Relaxed surfaces of BaNb4O6 (P4/mmm)

Miller indices refer to the conventional cell with roughly a = 4.2 Å, c = 8.3 Å. A slab's termination, or an adsorbate's site, needn't be the most stable one. Unless it was free, the lattice is the bulk crystal's, which may come from another functional.

A (001) slab (1 Ba, 4 Nb and 6 O atoms), relaxed in r2SCAN with the first 5 atoms held:
11
Lattice="4.1925 0 0 0 4.1925 0 0 0 22.0186" pbc="T T F"
O 2.096 2.096 6.684
Ba 0 0 6.812
O 2.096 0 8.647
O 0 2.096 8.647
Nb 2.096 2.096 8.733
O 0 0 10.734
Nb 2.096 0 10.809
Nb 0 2.096 10.809
Nb 2.096 2.096 12.75
O 2.096 0 12.854
O 0 2.096 12.854

A (001) slab (1 Ba, 4 Nb and 6 O atoms), relaxed in r2SCAN with the first 6 atoms held:
11
Lattice="4.1925 0 0 0 4.1925 0 0 0 22.0186" pbc="T T F"
O 2.096 0 6.702
O 0 2.096 6.702
Nb 2.096 2.096 6.804
O 0 0 8.761
Nb 2.096 0 8.761
Nb 0 2.096 8.761
Nb 2.096 2.096 10.843
O 2.096 0 10.911
O 0 2.096 10.911
Ba 0 0 12.743
O 2.096 2.096 12.883

A (001) slab with CO added as an adsorbate (2 Ba, 1 C, 8 Nb and 13 O atoms), relaxed in r2SCAN with the first 10 atoms held:
24
Lattice="4.1925 4.1925 0 -4.1925 4.1925 0 0 0 22.0186" pbc="T T F"
O -2.096 2.096 6.684
O 2.096 2.096 6.684
Ba 0 0 6.812
Ba 0 4.193 6.812
O 0 2.096 8.647
O -2.096 4.193 8.647
O 2.096 4.193 8.647
O 0 6.289 8.647
Nb -2.096 2.096 8.733
Nb 2.096 2.096 8.733
O -0.001 0 10.738
O -0.001 4.192 10.738
Nb -0.006 2.096 10.809
Nb -2.097 4.189 10.809
Nb 2.096 4.196 10.809
Nb 0.001 6.289 10.81
Nb -2.095 2.096 12.77
O -0.026 2.096 12.845
Nb 2.097 2.096 12.833
O -2.097 4.166 12.844
O 2.096 4.219 12.844
O 0.026 6.289 12.844
C -2.067 6.289 15.019
O -2.02 6.289 16.156

A (001) slab with CO added as an adsorbate (2 Ba, 1 C, 8 Nb and 13 O atoms), relaxed in r2SCAN with the first 12 atoms held:
24
Lattice="4.1925 4.1925 0 -4.1925 4.1925 0 0 0 22.0186" pbc="T T F"
O 0 2.096 6.702
O -2.096 4.193 6.702
O 2.096 4.193 6.702
O 0 6.289 6.702
Nb -2.096 2.096 6.804
Nb 2.096 2.096 6.804
O 0 0 8.761
Nb 0 2.096 8.761
Nb -2.096 4.193 8.761
O 0 4.193 8.761
Nb 2.096 4.193 8.761
Nb 0 6.289 8.761
Nb -2.103 6.278 10.754
Nb -2.091 2.105 10.864
O 0.005 2.09 10.888
O -2.102 4.197 10.883
O 2.099 4.183 10.925
O -0.009 6.293 10.922
Ba 0.021 0.055 12.838
O -2.064 2.128 12.832
Ba 0.049 4.267 12.996
O -2.268 6.076 12.956
C -1.615 6.429 14.134
O 2.129 3.284 14.641

A (001) slab (2 Ba, 8 Nb and 12 O atoms), relaxed in HSE06+D4 with the first 10 atoms held:
22
Lattice="4.1925 4.1925 0 -4.1925 4.1925 0 0 0 22.0186" pbc="T T F"
O -2.096 2.096 6.684
O 2.096 2.096 6.684
Ba 0 0 6.812
Ba 0 4.193 6.812
O 0 2.096 8.647
O -2.096 4.193 8.647
O 2.096 4.193 8.647
O 0 6.289 8.647
Nb -2.096 2.096 8.733
Nb 2.096 2.096 8.733
O 0 0 10.707
O 0 4.193 10.707
Nb 0 2.096 10.78
Nb -2.096 4.193 10.78
Nb 2.096 4.193 10.78
Nb 0 6.289 10.78
Nb -2.096 2.096 12.703
Nb 2.096 2.096 12.703
O 0 2.096 12.805
O -2.096 4.193 12.805
O 2.096 4.193 12.805
O 0 6.289 12.805

A (001) slab with CO added as an adsorbate (2 Ba, 1 C, 8 Nb and 13 O atoms), relaxed in HSE06+D4 with the first 10 atoms held:
24
Lattice="4.1925 4.1925 0 -4.1925 4.1925 0 0 0 22.0186" pbc="T T F"
O -2.096 2.096 6.684
O 2.096 2.096 6.684
Ba 0 0 6.812
Ba 0 4.193 6.812
O 0 2.096 8.647
O -2.096 4.193 8.647
O 2.096 4.193 8.647
O 0 6.289 8.647
Nb -2.096 2.096 8.733
Nb 2.096 2.096 8.733
O 0 0 10.709
O 0 4.192 10.709
Nb -0.005 2.096 10.777
Nb -2.096 4.188 10.777
Nb 2.096 4.197 10.777
Nb 0.004 6.289 10.777
Nb -2.095 2.096 12.713
O -0.03 2.096 12.79
Nb 2.097 2.096 12.768
O -2.096 4.162 12.79
O 2.097 4.223 12.79
O 0.031 6.289 12.79
C -2.08 6.289 14.948
O -2.062 6.289 16.079
